Relaxed structures from a DFT study of these cases:
- an O vacancy with added F near the interface of amorphous Al2O3 on β-Ga2O3(-201)
- an O vacancy near the interface of amorphous Al2O3 on β-Ga2O3(-201)

They can include metastable forms and reference structures, such as a clean host or a free molecule. Learned potentials proposed many of the starting structures, and made any amorphous part.

A periodic cell (Al48FGa60O162, charge +2, net moment 1 μB), relaxed in HSE06:
271
Lattice="10.5862 0 0 0.3246 10.5813 0 0 0 25.3893" pbc="T T T"
Ga 5.972 8.653 0.134
Al 0.467 9.903 0.051
Ga 3.687 6.62 0.277
Ga 7.818 0.125 0.449
Ga 9.872 2.224 0.377
Ga 1.69 4.201 0.498
O 3.384 4.82 0.825
O 5.457 6.917 0.782
O 7.631 9.034 0.999
O 0.991 2.616 1.07
O 0.406 5.482 1.085
O 4.778 9.935 1.095
O 9.592 0.435 1.161
O 6.202 3.994 1.179
O 8.39 6.103 1.192
O 6.656 1.423 1.254
O 3.891 1.879 1.252
O 2.607 7.678 1.291
O 10.498 8.468 1.31
O 1.851 10.401 1.319
O 8.802 3.372 1.4
Ga 6.459 5.868 2.041
Ga 4.35 3.739 2.105
Ga 2.083 1.575 2.249
Ga 8.696 8.006 2.203
Ga 3.218 9.256 2.18
Ga 1.046 7.178 2.279
Ga 5.061 0.781 2.445
Ga 7.272 2.889 2.503
Ga 9.377 4.934 2.517
Ga 10.85 10.091 2.64
O 2.755 3.201 3.143
O 4.938 5.299 3.123
O 7.12 7.354 3.147
O 3.319 0.362 3.306
O 5.511 2.506 3.344
O 9.904 6.705 3.272
O 7.67 4.62 3.375
O 2.088 6.01 3.429
O 4.299 8.167 3.411
O 1.492 8.816 3.417
O 9.255 9.442 3.436
O 0.624 1.062 3.476
O 6.471 10.235 3.492
O 8.339 1.745 3.588
O 10.534 3.902 3.56
Ga 3.793 6.482 3.973
Ga 5.992 8.523 4.022
Ga 1.666 4.343 4.078
Ga 7.798 0.089 4.163
Ga 10.015 2.247 4.16
Ga 3.214 0.504 5.172
Ga 5.397 2.634 5.21
Ga 7.578 4.755 5.23
Ga 9.777 6.869 5.152
Ga 1.402 8.941 5.263
O 4.919 0.941 5.709
O 7.097 3.065 5.747
O 9.289 5.19 5.72
O 0.875 7.263 5.739
O 3.09 9.414 5.747
O 4.247 3.83 5.947
O 1.516 4.474 5.935
O 3.689 6.593 5.869
O 5.884 8.698 5.898
O 7.707 0.247 5.997
O 2.085 1.704 5.967
O 9.892 2.379 6
O 6.432 5.953 5.955
O 8.633 8.046 5.954
O 10.816 10.156 5.984
Ga 4.872 5.376 6.945
Ga 4.122 8.344 6.948
Ga 0.525 1.127 6.983
Ga 8.127 2.021 7.018
Ga 2.7 3.245 6.973
Ga 10.311 4.135 6.991
Ga 1.923 6.224 6.962
Ga 7.074 7.485 6.959
Ga 9.255 9.582 6.985
Ga 6.277 10.476 6.978
O 9.339 0.774 8
O 6.563 1.443 8
O 0.94 2.897 7.992
O 8.747 3.571 8.006
O 3.128 5.02 7.987
O 0.367 5.657 7.996
O 5.301 7.124 7.977
O 2.547 7.776 7.951
O 7.483 9.227 7.989
O 4.733 9.891 7.972
O 1.562 0.062 8.218
O 3.744 2.189 8.208
O 5.914 4.319 8.211
O 8.107 6.424 8.216
O 10.295 8.524 8.223
Ga 3.259 0.505 8.75
Ga 5.424 2.646 8.78
Ga 7.597 4.763 8.794
Ga 9.801 6.848 8.781
Ga 1.408 8.957 8.766
Ga 9.237 0.908 9.847
Ga 0.824 3.042 9.847
Ga 5.209 7.251 9.839
Ga 7.389 9.361 9.845
Ga 3.019 5.151 9.852
O 0.338 1.362 10.415
O 2.519 3.473 10.407
O 4.705 5.59 10.436
O 6.893 7.692 10.428
O 9.073 9.816 10.422
O 3.152 0.637 10.616
O 8.085 2.104 10.638
O 5.328 2.773 10.647
O 10.256 4.239 10.627
O 4.045 8.435 10.619
O 1.302 9.088 10.63
O 6.231 10.565 10.613
O 7.506 4.897 10.664
O 1.871 6.336 10.665
O 9.706 6.995 10.65
Ga 1.403 0.28 11.613
Ga 6.514 1.534 11.617
Ga 3.563 2.419 11.648
Ga 8.699 3.667 11.631
Ga 2.496 7.873 11.648
Ga 10.127 8.731 11.645
Ga 4.674 9.984 11.596
Ga 5.734 4.535 11.701
Ga 0.297 5.767 11.66
Ga 7.929 6.637 11.695
O 2.019 1.815 12.643
O 10.76 10.279 12.618
O 4.759 1.174 12.688
O 6.967 3.307 12.723
O 4.16 3.963 12.662
O 6.363 6.076 12.7
O 8.562 8.185 12.656
O 2.926 9.624 12.677
O 7.544 0.466 12.842
O 9.744 2.609 12.826
O 9.159 5.439 12.759
O 0.724 7.543 12.773
O 5.687 8.933 12.846
O 1.325 4.702 12.861
O 3.491 6.861 12.955
Ga 9.264 0.914 13.245
Ga 0.854 3.021 13.363
Ga 2.999 5.163 13.438
Ga 5.194 7.276 13.442
Ga 7.383 9.358 13.366
Al 2.859 9.749 14.436
Al 4.706 1.237 14.465
Al 6.932 3.399 14.512
Al 9.185 5.528 14.567
Al 0.612 7.648 14.568
O 6.325 1.76 14.963
O 4.504 10.206 15.016
O 9.17 0.982 15.107
O 8.595 3.91 15.051
O 0.229 5.995 15.129
O 1.362 0.261 15.17
O 0.776 2.942 15.21
O 5.718 4.551 15.18
O 2.203 8.259 15.155
O 7.26 9.541 15.217
O 3.58 2.346 15.316
O 2.916 5.084 15.259
O 8.072 6.711 15.319
O 5.385 7.391 15.298
O 10.053 8.76 15.397
Al 7.499 0.702 15.882
Al 1.942 1.773 15.941
Al 6.485 6.087 15.887
Al 4.103 3.943 16.052
Al 10.573 10.367 16.103
Al 9.675 2.789 16.183
Al 5.624 9.043 16.155
Al 1.386 5.167 16.437
Al 8.518 8.301 16.417
O 7.924 2.286 16.931
Al 2.366 8.314 16.937
O 0.103 1.389 17.102
O 8.705 10.177 17.13
O 10.498 4.175 17.209
O 5.752 0.064 17.287
O 6.787 8.07 17.334
O 3.971 9.048 17.267
O 2.636 4.162 17.408
O 6.964 5.265 17.366
O 1.544 6.8 17.381
O 2.666 1.077 17.521
O 1.096 9.486 17.483
O 5.089 3.592 17.6
O 9.347 7.202 17.733
Al 4.093 0.104 17.951
Al 6.951 3.423 18.002
Al 1.142 0.483 18.158
Al 7.228 0.401 18.45
Al 8.237 5.936 18.351
Al 3.809 4.116 18.682
Al 0.351 7.389 18.716
Al 10.205 4.073 18.936
O 8.454 4.237 18.962
O 8.787 1.327 19.088
O 6.444 1.944 19.077
Al 6.624 8.216 19.105
O 10.69 5.723 19.6
O 4.288 0.404 19.707
O 4.168 5.525 19.676
O 7.507 6.789 19.728
O 2.072 7.847 19.737
O 4.922 8.305 19.711
O 7.558 9.627 19.661
F 1.236 0.355 19.852
O 0.465 2.875 19.955
O 3.48 2.94 19.975
O 10.323 8.598 19.959
O 9.308 0.662 20.063
Al 3.617 7.131 20.127
Al 5.165 2.08 20.311
Al 4.4 9.655 20.823
Al 1.986 3.128 20.855
Al 8.997 9.489 20.905
O 5.803 3.688 21.013
Al 1.176 8.814 21.081
Al 0.066 1.393 21.157
Al 5.015 5.261 21.364
Al 0.294 5.762 21.353
Al 7.967 6.441 21.408
O 1.669 4.667 21.723
O 4.083 6.839 21.811
O 2.868 9.405 21.777
O 9.218 5.191 21.864
O 10.684 10.248 21.877
O 5.409 1.442 21.979
O 1.642 1.834 21.984
O 8.642 7.98 21.951
O 6.392 6.209 22.079
O 0.847 7.279 22.088
O 5.552 9.285 22.083
O 9.495 2.189 22.295
O 8.168 10.527 22.267
Al 6.173 0.038 22.75
Al 5.603 3.1 22.798
O 4.273 4.37 22.78
Al 5.476 7.613 22.847
Al 8.865 3.716 22.961
Al 2.656 4.74 23.235
Al 9.241 0.605 23.279
O 7.181 3.669 23.531
Al 3.106 9.38 23.593
Al 8.62 8.216 23.731
Al 1.767 1.697 23.752
Al 0.967 7.318 23.847
O 6.909 7.922 23.992
O 3.07 0.498 24.116
O 2.053 3.387 24.182
O 2.207 6.116 24.249
O 4.272 8.14 24.188
O 0.246 0.986 24.347
O 9.849 6.973 24.278
O 1.521 8.921 24.266
O 5.27 2.373 24.424
O 9.758 4.108 24.429
O 9.433 9.671 24.37
O 6.225 10.463 24.496
O 8.265 1.614 24.668
Al 4.512 0.92 25.179
Al 6.805 2.839 25.193
Al 9.573 5.592 25.35

A periodic cell (Al48FGa60O162, charge +3), relaxed in HSE06:
271
Lattice="10.5862 0 0 0.3246 10.5813 0 0 0 25.3893" pbc="T T T"
Ga 5.959 8.655 0.142
Al 0.459 9.906 0.052
Ga 3.678 6.618 0.292
Ga 9.862 2.227 0.383
Ga 7.805 0.132 0.46
Ga 1.687 4.198 0.51
O 3.382 4.818 0.82
O 5.448 6.919 0.777
O 7.635 9.027 0.979
O 0.989 2.606 1.055
O 0.407 5.482 1.088
O 4.772 9.939 1.093
O 9.583 0.437 1.151
O 6.192 3.998 1.183
O 8.386 6.105 1.194
O 6.647 1.43 1.252
O 3.885 1.881 1.255
O 2.595 7.686 1.284
O 10.492 8.471 1.302
O 1.843 10.404 1.314
O 8.787 3.376 1.391
Ga 6.451 5.871 2.045
Ga 4.344 3.742 2.112
Ga 8.69 8.008 2.205
Ga 3.208 9.259 2.184
Ga 2.076 1.576 2.252
Ga 1.039 7.181 2.282
Ga 5.051 0.785 2.454
Ga 7.264 2.894 2.511
Ga 9.367 4.94 2.526
Ga 10.844 10.093 2.64
O 2.743 3.207 3.134
O 4.93 5.304 3.122
O 7.111 7.359 3.14
O 3.312 0.363 3.307
O 5.504 2.508 3.347
O 9.899 6.709 3.271
O 7.664 4.622 3.378
O 2.084 6.013 3.426
O 4.293 8.168 3.407
O 1.487 8.819 3.414
O 9.248 9.447 3.428
O 0.615 1.065 3.471
O 6.468 10.235 3.485
O 8.335 1.746 3.584
O 10.529 3.901 3.553
Ga 3.788 6.485 3.977
Ga 5.985 8.526 4.023
Ga 1.658 4.348 4.079
Ga 7.793 0.092 4.164
Ga 10.01 2.248 4.162
Ga 3.215 0.502 5.176
Ga 5.398 2.633 5.216
Ga 7.579 4.754 5.235
Ga 9.778 6.868 5.154
Ga 1.403 8.94 5.263
O 4.92 0.938 5.708
O 7.098 3.063 5.748
O 9.29 5.188 5.719
O 0.877 7.263 5.739
O 3.091 9.412 5.747
O 4.247 3.83 5.946
O 1.515 4.474 5.935
O 3.689 6.593 5.87
O 5.884 8.698 5.897
O 7.707 0.247 5.997
O 2.086 1.703 5.965
O 9.892 2.378 6.001
O 6.432 5.953 5.954
O 8.633 8.046 5.952
O 10.817 10.156 5.981
Ga 4.873 5.375 6.943
Ga 4.123 8.343 6.948
Ga 0.527 1.126 6.979
Ga 8.128 2.02 7.019
Ga 2.7 3.245 6.97
Ga 10.313 4.134 6.992
Ga 1.924 6.224 6.962
Ga 7.075 7.484 6.955
Ga 9.257 9.581 6.98
Ga 6.279 10.475 6.98
O 9.342 0.773 7.998
O 6.566 1.441 8.002
O 0.943 2.895 7.992
O 8.75 3.569 8.009
O 3.131 5.018 7.986
O 0.369 5.656 7.997
O 5.304 7.122 7.975
O 2.55 7.774 7.952
O 7.486 9.225 7.988
O 4.736 9.889 7.974
O 1.562 0.065 8.221
O 3.744 2.191 8.21
O 5.914 4.321 8.214
O 8.107 6.426 8.218
O 10.294 8.527 8.225
Ga 3.261 0.506 8.745
Ga 5.426 2.646 8.776
Ga 7.599 4.763 8.79
Ga 9.803 6.848 8.775
Ga 1.41 8.957 8.759
Ga 9.248 0.903 9.841
Ga 0.833 3.038 9.843
Ga 3.028 5.143 9.848
Ga 5.219 7.244 9.833
Ga 7.4 9.354 9.841
O 0.344 1.361 10.426
O 2.525 3.47 10.417
O 4.711 5.588 10.444
O 6.898 7.69 10.438
O 9.079 9.815 10.431
O 3.162 0.635 10.616
O 8.1 2.094 10.65
O 5.338 2.769 10.647
O 10.266 4.232 10.63
O 9.712 6.991 10.648
O 4.058 8.427 10.62
O 1.312 9.085 10.626
O 6.243 10.557 10.615
O 7.512 4.893 10.665
O 1.881 6.327 10.666
Ga 1.417 0.273 11.605
Ga 6.523 1.525 11.608
Ga 3.575 2.413 11.646
Ga 8.708 3.664 11.625
Ga 2.506 7.866 11.635
Ga 10.138 8.724 11.636
Ga 4.686 9.977 11.585
Ga 5.745 4.529 11.696
Ga 0.306 5.761 11.65
Ga 7.939 6.632 11.692
O 10.778 10.268 12.624
O 4.776 1.169 12.689
O 2.037 1.803 12.657
O 6.979 3.305 12.727
O 4.175 3.954 12.67
O 6.377 6.064 12.716
O 8.576 8.178 12.664
O 2.94 9.619 12.671
O 9.748 2.612 12.839
O 9.169 5.438 12.758
O 0.731 7.537 12.765
O 7.545 0.465 12.854
O 1.327 4.7 12.868
O 5.693 8.935 12.855
O 3.494 6.86 12.958
Ga 9.273 0.908 13.212
Ga 0.864 3.014 13.352
Ga 3.009 5.157 13.424
Ga 5.2 7.271 13.425
Ga 7.394 9.35 13.361
Al 2.88 9.735 14.422
Al 4.741 1.225 14.458
Al 6.956 3.4 14.507
Al 9.203 5.533 14.557
Al 0.617 7.646 14.55
O 6.354 1.76 14.975
O 4.516 10.202 15.021
O 9.201 0.959 15.087
O 8.618 3.919 15.058
O 0.243 5.999 15.133
O 2.204 8.256 15.146
O 1.391 0.253 15.18
O 0.804 2.918 15.212
O 5.735 4.532 15.218
O 2.933 5.068 15.248
O 7.272 9.538 15.224
O 3.626 2.334 15.33
O 8.085 6.713 15.323
O 5.39 7.386 15.291
O 10.063 8.763 15.397
Al 7.553 0.712 15.853
Al 1.995 1.77 15.912
Al 6.495 6.092 15.875
Al 10.632 10.367 16.049
Al 4.128 3.935 16.059
Al 5.619 9.034 16.142
Al 9.717 2.798 16.178
Al 1.426 5.176 16.426
Al 8.52 8.299 16.398
O 7.972 2.307 16.917
Al 2.365 8.3 16.923
O 0.049 1.368 17.12
O 8.665 10.179 17.148
O 10.565 4.173 17.211
O 5.704 0.055 17.298
O 6.776 8.074 17.345
O 3.958 9.037 17.264
O 2.726 4.178 17.401
O 6.968 5.286 17.368
O 1.558 6.793 17.388
O 2.648 1.082 17.527
O 1.099 9.473 17.476
O 5.16 3.504 17.673
O 9.351 7.22 17.732
Al 4.054 0.082 17.947
Al 7.018 3.467 17.952
Al 1.12 0.479 18.136
Al 8.251 5.955 18.349
Al 7.151 0.233 18.396
Al 3.86 4.108 18.704
Al 0.357 7.413 18.712
Al 10.24 4.114 18.93
O 8.484 4.242 18.926
O 6.588 1.883 19.117
Al 6.586 8.161 19.118
O 8.551 1.362 19.158
O 10.683 5.753 19.606
O 4.315 0.421 19.698
O 4.18 5.535 19.676
O 7.499 6.762 19.739
O 2.048 7.858 19.741
O 4.89 8.308 19.709
O 7.533 9.57 19.677
F 1.108 0.405 19.833
O 0.45 2.902 19.971
O 3.481 2.936 19.987
O 10.302 8.633 19.952
O 9.123 0.784 20.092
Al 3.591 7.13 20.137
Al 5.161 2.079 20.337
Al 4.397 9.664 20.825
Al 1.986 3.146 20.866
Al 8.971 9.445 20.942
O 5.81 3.68 20.989
Al 1.161 8.829 21.084
Al 0.057 1.438 21.184
Al 5.011 5.261 21.362
Al 0.286 5.776 21.363
Al 7.955 6.43 21.427
O 1.669 4.688 21.721
O 4.067 6.837 21.814
O 2.854 9.431 21.763
O 10.642 10.285 21.828
O 9.212 5.191 21.865
O 5.405 1.442 21.985
O 1.635 1.849 21.99
O 8.631 7.967 21.975
O 6.376 6.207 22.083
O 0.827 7.301 22.09
O 5.551 9.284 22.073
O 8.154 10.546 22.239
O 9.468 2.207 22.295
Al 6.162 0.034 22.759
Al 5.597 3.101 22.813
O 4.263 4.354 22.755
Al 5.46 7.616 22.857
Al 8.852 3.731 22.977
Al 2.656 4.752 23.24
Al 9.22 0.618 23.29
O 7.168 3.681 23.534
Al 3.097 9.394 23.595
Al 1.762 1.709 23.768
Al 8.61 8.199 23.768
Al 0.962 7.326 23.855
O 6.894 7.921 23.992
O 3.066 0.509 24.113
O 2.048 3.401 24.18
O 2.211 6.132 24.242
O 4.263 8.158 24.18
O 0.233 0.991 24.33
O 9.847 6.965 24.285
O 1.507 8.936 24.251
O 9.425 9.671 24.348
O 5.264 2.374 24.428
O 9.755 4.109 24.432
O 6.218 10.464 24.497
O 8.251 1.614 24.659
Al 4.506 0.921 25.189
Al 6.796 2.845 25.208
Al 9.573 5.586 25.363
